Relaxed surfaces of SrNb2P2O11 (R32)

Miller indices refer to the conventional cell with roughly a = 5.0 Å, c = 28.5 Å. A slab's termination, or an adsorbate's site, needn't be the most stable one. Unless it was free, the lattice is the bulk crystal's, which may come from another functional.

A (10-14) slab (12 Nb, 66 O, 12 P and 6 Sr atoms), relaxed in r2SCAN with the first 40 atoms held:
96
Lattice="10.1489 0 0 0 11.0631 0 0 0 26.5828" pbc="T T F"
O 4.479 3.204 11.428
O 9.553 3.204 11.428
O 2.879 5.983 11.36
O 7.953 5.983 11.36
Sr 2.537 8.736 11.428
Sr 7.612 8.736 11.428
O 2.879 0.425 11.495
O 7.953 0.425 11.495
O 0 9.288 12.809
O 5.074 9.288 12.809
O 1.566 4.095 12.854
O 6.641 4.095 12.854
P 2.537 0.721 12.978
P 7.612 0.721 12.978
O 1.142 1.392 13.044
O 6.216 1.392 13.044
O 1.054 7.03 13.037
O 6.128 7.03 13.037
Nb 0 3.091 13.225
Nb 5.074 3.091 13.225
Nb 2.537 5.644 13.358
Nb 7.612 5.644 13.358
O 3.591 1.705 13.546
O 8.666 1.705 13.546
O 3.679 7.344 13.539
O 8.753 7.344 13.539
P 0 8.015 13.605
P 5.074 8.015 13.605
O 4.104 4.641 13.729
O 9.178 4.641 13.729
O 2.537 10.51 13.773
O 7.612 10.51 13.773
O 0.342 8.31 15.087
O 5.416 8.31 15.087
Sr 0 0 15.155
Sr 5.074 0 15.155
O 0.342 2.753 15.223
O 5.416 2.753 15.223
O 1.942 5.532 15.155
O 7.016 5.532 15.155
O 7.223 0.914 7.42
O 0.774 9.135 7.523
O 5.343 9.208 7.681
O 1.49 0.531 7.973
Sr 5.099 6.936 8.229
P 0.674 10.267 8.429
O 9.269 2.31 8.738
O 3.924 2.234 8.823
O 9.383 10.687 8.83
Nb 7.81 0.819 9
P 5.277 9.702 9.092
O 3.819 4.946 9.237
O 2.685 7.149 9.208
O 7.508 7.146 9.232
O 4.141 10.756 9.245
O 8.844 4.949 9.288
Nb 2.612 0.868 9.506
O 1.341 5.016 9.579
O 6.35 5.004 9.582
O 6.605 10.376 9.566
O 6.598 2.306 9.704
Nb 5.109 3.344 9.7
Nb 0.039 3.488 9.723
P 2.647 5.784 9.823
P 7.69 5.781 9.836
O 1.442 10.199 9.817
O 1.564 2.351 10.042
O 5.017 8.569 10.091
O 7.56 0.167 16.505
O 4.1 6.382 16.544
P 0.077 2.954 16.746
P 5.181 2.952 16.76
O 3.964 9.598 16.754
Nb 2.574 5.249 16.861
Nb 7.643 5.391 16.884
O 9.134 6.428 16.89
O 3.874 3.717 17.001
O 8.884 3.728 16.999
O 9.136 9.412 17.027
Nb 5.147 7.871 17.07
O 1.228 3.789 17.296
O 6.352 3.791 17.347
O 6.668 9.05 17.346
O 5.22 1.586 17.374
O 10.048 1.589 17.35
P 7.813 10.096 17.501
Nb 0.193 7.913 17.604
O 1.655 6.426 17.849
O 6.46 6.504 17.756
O 1.762 9.113 17.758
P 3.205 9.535 18.147
Sr 7.637 1.798 18.356
O 4.025 8.212 18.605
O 7.882 10.588 18.913
O 3.31 10.672 19.046
O 9.763 7.817 19.187

A (0001) slab (8 Nb, 44 O, 8 P and 4 Sr atoms), relaxed in r2SCAN with the first 38 atoms held:
64
Lattice="5.0745 0 0 0 8.7892 0 0 0 34.168" pbc="T T F"
O 4.479 1.465 12.392
O 1.566 3.146 12.392
O 4.104 4.178 12.392
O 1.942 5.859 12.392
O 4.104 7.541 12.392
O 1.566 8.573 12.392
Nb 0 2.93 13.439
Nb 2.537 7.324 13.439
O 2.879 0.051 14.785
O 1.142 1.876 14.785
O 3.591 2.468 14.785
O 0.342 4.445 14.785
O 3.679 6.271 14.785
O 1.054 6.862 14.785
P 2.537 1.465 15.32
P 0 5.859 15.32
O 2.537 1.465 16.821
O 0 5.859 16.821
Sr 0 2.93 17.084
Sr 2.537 7.324 17.084
O 0 0 17.347
O 2.537 4.395 17.347
P 0 0 18.848
P 2.537 4.395 18.848
O 0.342 1.414 19.383
O 3.591 3.392 19.383
O 1.142 3.983 19.383
O 2.879 5.809 19.383
O 1.054 7.786 19.383
O 3.679 8.378 19.383
Nb 0 2.93 20.728
Nb 2.537 7.324 20.728
O 1.942 0 21.776
O 4.104 1.682 21.776
O 1.566 2.713 21.776
O 4.479 4.395 21.776
O 1.566 6.076 21.776
O 4.104 7.108 21.776
O 2.566 1.139 7.969
O 5.014 6.196 8.017
Sr 5.03 8.682 8.027
P 2.526 1.405 9.473
P 0.011 5.906 9.497
O 1.085 1.078 9.955
O 2.902 2.804 9.961
O 1.033 4.856 9.966
O 3.546 0.376 10.055
O 3.711 5.515 10.083
O 0.44 7.288 10.106
Nb 2.537 4.396 11.277
Nb 5.074 8.787 11.407
Nb 2.537 1.468 22.761
Nb 0 5.858 22.891
O 1.008 1.089 24.113
O 2.977 2.966 24.062
O 1.173 4.739 24.085
O 3.622 0.387 24.213
O 3.57 5.398 24.202
O 0.365 7.45 24.207
P 5.063 0.06 24.695
P 2.549 4.349 24.671
Sr 2.493 1.573 26.141
O 0.029 0.326 26.199
O 2.477 4.058 26.151

A (10-17) slab (8 Nb, 44 O, 8 P and 4 Sr atoms), relaxed in r2SCAN with the first 27 atoms held:
64
Lattice="5.0745 0 0 -2.5372 13.8998 0 0 0 27.8685" pbc="T T F"
P 0 0.821 11.775
O 0.342 6.844 11.778
O 3.679 0.157 11.891
O -0.971 10.743 12.103
Nb 0 12.371 12.173
Sr 0 4.174 12.451
Nb 2.537 9.876 12.729
O 1.566 11.504 12.799
O -1.396 8.191 13.01
O 0.342 1.504 13.124
P 0 7.526 13.127
O 1.054 8.627 13.41
O 2.537 5.077 13.634
O -0.596 12.745 13.934
O 0 6.513 14.235
O 3.591 2.963 14.459
P 2.537 4.063 14.741
O 2.879 10.086 14.745
O 1.142 3.399 14.858
O 4.104 0.085 15.069
Nb 0 1.714 15.139
Sr 2.537 7.416 15.418
Nb 0 13.118 15.696
O 1.566 0.847 15.766
O 1.142 11.433 15.977
O 2.879 4.746 16.091
P 2.537 10.768 16.094
O -0.098 12.931 8.044
O 1.097 10.618 8.308
O 2.619 3.466 8.567
O 1.39 7.839 8.691
O -1.312 10.814 8.822
P 0.023 11.65 8.793
Nb 2.435 9.401 9.169
O 3.97 5.482 9.397
Sr 2.547 1.228 9.636
O -1.113 8.201 9.585
P 2.77 4.449 9.684
O 1.522 5.385 9.828
Nb 0.176 6.852 9.802
O 0.422 11.986 10.244
O 0.024 1.805 10.612
O 1.878 9.49 10.88
O 3.013 3.784 11.019
O -1.476 13.634 11.426
O -1.477 11.845 16.36
O -0.211 8.148 16.528
O 4.444 2.08 16.858
O 2.514 9.78 17.221
O 1.367 6.479 17.477
O 0.362 13.453 17.554
P 0.098 7.334 17.801
O -1.04 6.321 18.06
O 1.354 3.464 18.275
Sr -0.03 10.48 18.317
Nb 2.546 5.069 18.492
Nb -0.054 2.332 18.637
O 1.283 0.813 19.023
O 0.29 8.256 18.98
O 3.907 3.675 19.135
P 0.042 13.882 19.063
O 3.737 0.899 19.459
O -0.082 12.564 19.763
O 2.009 5.572 20.012

A (10-11) slab (12 Nb, 66 O, 12 P and 6 Sr atoms), relaxed in r2SCAN with the first 34 atoms held:
96
Lattice="9.8307 0 0 2.6194 9.8051 0 0 0 28.4261" pbc="T T F"
Sr 1.31 2.276 12.042
Sr 2.619 7.179 12.042
O 6.225 1.968 12.552
Nb 7.661 3.206 12.604
O 7.535 6.871 12.552
Nb 8.971 8.108 12.604
O 9.398 4.277 12.853
O 10.707 9.18 12.853
O 3.642 1.3 13.185
O 4.951 6.202 13.185
O 8.808 1.718 13.438
O 10.118 6.62 13.438
O 1.932 4.736 13.53
O 3.242 9.639 13.53
P 9.02 0.217 13.761
P 10.329 5.119 13.761
O 7.034 3.99 14.213
O 8.343 8.892 14.213
P 3.43 1.71 14.665
P 4.74 6.612 14.665
O 1.997 2.093 14.896
O 3.307 6.995 14.896
O 4.362 2.905 14.988
O 5.672 7.808 14.988
O 9.942 4.869 15.241
O 11.251 9.772 15.241
O 3.818 0.515 15.573
O 5.128 5.418 15.573
Nb 6.098 3.623 15.822
Nb 7.408 8.526 15.822
O 6.726 1.834 15.874
O 8.036 6.737 15.874
Sr 2.619 4.553 16.384
Sr 3.929 9.455 16.384
O 5.897 0.678 6.865
O 7.361 5.539 7.022
Sr 3.052 9.595 8.169
O 7.972 2.369 8.31
O 9.449 7.254 8.285
Nb 6.547 1.052 8.393
Nb 8.101 5.876 8.511
O 3.857 4 8.832
O 5.167 8.96 8.93
O 10.337 2.114 9.036
O 2.024 7.497 9.027
O 10.287 9.406 9.085
O 9.096 4.358 9.188
P 10.442 7.848 9.336
P 9.066 2.818 9.361
O 5.283 1.478 9.636
O 6.852 6.498 9.735
P 3.49 4.314 10.218
P 4.863 9.213 10.383
O 3.368 9.415 10.623
O 2.066 4.491 10.685
O 4.312 5.599 10.741
O 8.611 2.516 10.8
O 10.005 7.492 10.759
O 2.951 0.705 10.857
O 4.068 3.169 11.225
O 5.331 8.071 11.32
Nb 4.73 1.405 11.504
O 6.785 4.443 11.489
Nb 6.036 6.222 11.474
O 8.124 9.375 11.523
Nb 7.72 0.526 16.921
O 7.466 4.279 16.905
O 8.775 9.196 16.946
O 9.29 1.764 17.047
Nb 9.03 5.509 16.958
O 10.494 6.681 17.262
O 4.903 3.496 17.63
O 10.19 4.027 17.628
O 3.077 6.848 17.73
O 6.236 8.456 17.656
O 11.505 8.915 17.654
O 1.811 2.026 17.77
P 10.22 2.524 18.026
P 11.595 7.408 18.218
O 7.322 1.183 18.706
O 8.382 5.987 18.736
P 4.625 4.005 19.051
P 6.002 9.002 19.068
O 4.316 0.451 19.318
O 3.166 4.074 19.339
O 5.401 5.327 19.253
O 4.603 9.447 19.309
O 9.838 2.387 19.476
O 11.157 7.358 19.618
Nb 5.984 1.242 19.96
Nb 7.013 6.129 19.961
O 5.275 3.037 20.131
Sr 2.179 1.965 20.219
O 6.507 8.003 20.153
O 7.457 5.421 21.44
O 6.45 0.65 21.484

A (01-12) slab (12 Nb, 66 O, 12 P and 6 Sr atoms), relaxed in r2SCAN with the first 36 atoms held:
96
Lattice="9.8307 0 0 0 10.1489 0 0 0 28.0533" pbc="T T F"
O 4.159 2.196 11.895
O 4.159 7.27 11.895
O 8.954 4.733 11.963
O 8.954 9.807 11.963
O 1.487 0.971 12.422
O 1.487 6.045 12.422
O 6.589 0 12.707
O 6.589 5.074 12.707
Nb 2.423 2.537 12.941
Nb 2.423 7.612 12.941
P 8.022 0 13.154
P 8.022 5.074 13.154
O 8.41 1.396 13.706
O 8.41 6.47 13.706
O 3.57 4.02 13.782
O 3.57 9.095 13.782
Sr 5.902 2.537 14.027
O 0.986 3.133 14.027
Sr 5.902 7.612 14.027
O 0.986 8.207 14.027
O 3.393 1.396 14.347
O 8.234 4.02 14.271
O 3.393 6.47 14.347
O 8.234 9.095 14.271
P 3.781 0 14.899
P 3.781 5.074 14.899
Nb 9.381 2.537 15.113
Nb 9.381 7.612 15.113
O 5.214 0 15.347
O 5.214 5.074 15.347
O 0.485 0.971 15.632
O 0.485 6.045 15.632
O 2.849 4.733 16.09
O 2.849 9.807 16.09
O 7.644 2.196 16.158
O 7.644 7.27 16.158
O 3.178 5.947 6.856
O 3.639 1.017 7.17
O 0.678 7.187 7.983
O 3.035 8.64 8.048
Nb 2.662 6.773 8.239
O 7.992 7.574 8.439
Nb 3.482 0.232 8.661
O 7.466 1.575 8.666
P 9.397 7.548 8.975
O 4.404 6.724 9.436
O 1.882 0.803 9.585
O 4.815 1.427 9.627
O 8.463 3.777 9.572
O 1.958 5.486 9.61
Sr 6.799 5.497 9.592
O 9.693 8.965 9.576
P 8.039 2.355 9.793
Sr 7.147 9.654 9.965
O 9.425 6.516 10.147
O 4.621 9.122 10.137
O 4.959 3.926 10.163
O 9.175 1.578 10.48
P 5.101 2.528 10.636
P 4.851 7.675 10.571
Nb 0.769 0.089 10.896
O 6.334 7.499 10.869
O 6.708 2.315 10.984
Nb 0.813 5.072 10.972
O 1.704 3.457 11.43
O 1.815 8.666 11.47
O 5.113 2.524 16.436
O 0.208 3.523 16.593
O 0.143 8.533 16.653
P 6.437 2.482 17.126
O 5.48 7.677 17.096
Nb 1.117 10.045 17.134
Nb 1.142 5.144 17.152
P 6.956 7.595 17.518
O 2.198 1.673 17.688
O 6.615 3.824 17.891
O 2.192 6.622 17.893
Sr 4.664 5.58 18.016
Sr 4.637 9.688 18.12
O 6.427 1.321 18.163
O 7.378 8.924 18.16
O 7.143 6.366 18.426
O 2.233 9.053 18.45
O 0.014 0.38 18.529
P 2.949 2.543 18.609
O 2.58 3.987 18.605
O 9.79 5.284 18.576
Nb 8.09 4.505 19.15
Nb 8.069 0.723 19.164
P 2.389 7.625 19.168
O 8.476 2.618 19.31
O 3.89 7.535 19.416
O 4.003 1.996 19.46
O 1.395 7.39 20.208
O 7.706 0.222 20.738
O 7.57 4.861 20.717
